Relaxed structures from a DFT study of the aqueous half-reaction [MoCl4(H2O)2] + e⁻ ⇌ [MoCl4(H2O)2]⁻

They can include metastable forms and fragments. Learned potentials proposed many of the starting structures.

A dissolved species (4 Cl, 4 H, 1 Mo and 2 O atoms, charge -1, quartet), relaxed in B3LYP-D4 in a continuum of water:
11
pbc="F F F"
Mo -0.096 -0.144 -0.745
Cl 0.937 -2.307 -0.185
Cl 1.534 0.401 -2.463
Cl -1.125 2.093 -0.739
Cl -1.717 -1.097 -2.286
O 1.268 0.696 0.803
O -1.478 -0.574 0.951
H -1.122 -1.176 1.627
H 2.13 0.252 0.889
H -1.793 0.211 1.431
H 1.463 1.645 0.718

A dissolved species (4 Cl, 4 H, 1 Mo and 2 O atoms, charge -1, quartet), relaxed in B3LYP-D4 in a continuum of water:
11
pbc="F F F"
Mo 0.19 0.807 -0.196
Cl -1.115 2.63 -1.139
Cl -0.515 1.235 2.125
Cl 0.769 -0.178 -2.378
Cl 2.234 2.112 -0.027
O -1.606 -0.512 -0.302
O 1.26 -0.951 0.663
H 0.927 -1.252 1.526
H -1.901 -0.886 0.546
H -1.526 -1.264 -0.913
H 1.283 -1.74 0.094

A dissolved species (4 Cl, 4 H, 1 Mo and 2 O atoms, charge -1, quartet), relaxed in B3LYP-D4 in a continuum of water:
11
pbc="F F F"
Mo 0.117 -0.531 0.387
Cl 2.139 -1.376 1.438
Cl -0.457 0.971 2.251
Cl 0.586 -1.584 -1.79
Cl -1.314 -2.336 1.16
O 1.262 1.2 -0.424
O -1.617 0.394 -0.662
H -1.979 -0.123 -1.402
H 1.943 0.976 -1.081
H 1.697 1.775 0.228
H -2.377 0.634 -0.104

A dissolved species (4 Cl, 4 H, 1 Mo and 2 O atoms, charge -1, quartet), relaxed in B3LYP-D4 in a continuum of water:
11
pbc="F F F"
Mo -0.671 0.231 -0.283
Cl 0.333 2.463 -0.007
Cl -1.136 0.526 -2.651
Cl -1.214 -2.17 -0.281
Cl -2.88 0.932 0.444
O -0.084 -0.077 1.848
O 1.397 -0.438 -0.775
H 0.619 0.519 2.159
H 0.209 -0.976 2.073
H 1.463 -1.236 -1.327
H 1.964 0.228 -1.201

A dissolved species (4 Cl, 4 H, 1 Mo and 2 O atoms, charge -1, quartet), relaxed in B3LYP-D4 in a continuum of water:
11
pbc="F F F"
Mo -0.673 0.314 -0.414
Cl 0.482 2.462 -0.07
Cl -1.127 0.71 -2.768
Cl -1.366 -2.049 -0.471
Cl -2.837 1.135 0.329
O -0.122 -0.101 1.709
O 1.344 -0.47 -0.957
H 0.648 0.391 2.041
H 0.048 -1.036 1.915
H 2.096 0.04 -0.609
H 1.508 -1.395 -0.705

A dissolved species (4 Cl, 4 H, 1 Mo and 2 O atoms, charge -1, quartet), relaxed in B3LYP-D4 in a continuum of water:
11
pbc="F F F"
Mo 0.181 0.813 -0.168
Cl -1.125 2.641 -1.098
Cl -0.525 1.228 2.153
Cl 0.758 -0.162 -2.358
Cl 2.227 2.113 0
O -1.616 -0.503 -0.28
O 1.262 -0.95 0.668
H 0.83 -1.392 1.419
H -1.894 -0.903 0.562
H -1.546 -1.236 -0.915
H 1.449 -1.649 0.017

A dissolved species with 12 outer waters (4 Cl, 28 H, 1 Mo and 14 O atoms, charge -1, quartet), relaxed in B3LYP-D4 in a continuum of water:
47
pbc="F F F"
Mo 0.952 1.248 -0.506
Cl 0.316 3.238 -1.806
Cl -0.307 2.025 1.484
Cl 2.095 0.25 -2.482
Cl 3.037 2.271 0.375
O -0.859 0.261 -1.123
O 1.458 -0.556 0.555
H 1.118 -0.718 1.476
H -1.202 -0.37 -0.429
H -0.829 -0.276 -1.964
H 1.517 -1.414 0.058
O -0.831 -3.336 -1.23
H -1.226 -2.771 -0.531
H 0.134 -3.281 -1.066
O 0.692 -0.641 3.108
H 1.501 -0.115 3.327
H 0.001 0.037 3.01
O -2.796 2.67 -2.291
H -2.886 1.856 -2.81
H -1.826 2.808 -2.218
O -1.792 -1.486 0.67
H -1.302 -1.435 1.505
H -2.704 -1.137 0.86
O 2.931 0.955 3.352
H 2.977 1.347 2.455
H 3.757 0.455 3.443
O 4.413 -2.828 0.009
H 4.385 -2.895 0.975
H 4.605 -1.876 -0.179
O 4.8 -0.219 -0.791
H 4.506 0.486 -0.182
H 4.114 -0.183 -1.487
O -4.2 -0.319 1.03
H -4.853 -0.619 0.38
H -3.948 0.596 0.744
O -3.301 2.181 0.369
H -2.385 2.139 0.718
H -3.182 2.329 -0.603
O -0.831 -1.415 -3.205
H -0.843 -2.195 -2.593
H 0.081 -1.369 -3.534
O 1.884 -2.705 -0.995
H 2.798 -2.877 -0.649
H 2.015 -2.131 -1.772
O -4.543 4.386 1.493
H -5.324 4.044 1.952
H -4.116 3.589 1.098

A dissolved species with 12 outer waters (4 Cl, 28 H, 1 Mo and 14 O atoms, charge -1, quartet), relaxed in B3LYP-D4 in a continuum of water:
47
pbc="F F F"
Mo 0.467 1.779 -0.185
Cl -0.375 4.066 -0.225
Cl -0.357 1.379 2.13
Cl 1.214 1.9 -2.552
Cl 2.736 2.438 0.576
O -1.477 1.075 -0.852
O 1.092 -0.298 -0.16
H 0.684 -0.93 0.475
H -1.673 0.131 -0.563
H -1.608 1.06 -1.844
H 1.177 -0.763 -1.037
O -4.441 -0.565 0.991
H -5.26 -0.844 0.554
H -4.33 0.392 0.749
O -3.896 2.019 0.268
H -3.637 2.518 1.076
H -3.041 1.808 -0.165
O -1.302 -1.884 -2.829
H -0.326 -1.84 -2.757
H -1.622 -1.803 -1.905
O 4.041 -1.861 -2.141
H 4.236 -2.784 -1.917
H 4.171 -1.355 -1.296
O 4.366 -0.426 0.155
H 3.92 -0.911 0.892
H 3.896 0.43 0.125
O -1.714 0.763 -3.492
H -0.825 1.105 -3.694
H -1.588 -0.214 -3.386
O 2.57 0.868 3.376
H 2.853 1.409 2.609
H 1.598 0.932 3.313
O 3.062 -1.629 2.292
H 2.186 -1.914 1.984
H 2.884 -0.773 2.752
O -2.118 -1.395 -0.171
H -2.986 -1.223 0.273
H -1.495 -1.702 0.522
O 1.442 -1.301 -2.607
H 1.479 -0.391 -2.96
H 2.391 -1.584 -2.515
O -0.051 -2.066 1.6
H 0.117 -3.019 1.673
H -0.215 -1.757 2.506
O -2.889 3.32 2.529
H -2.051 2.814 2.481
H -3.305 3.024 3.353
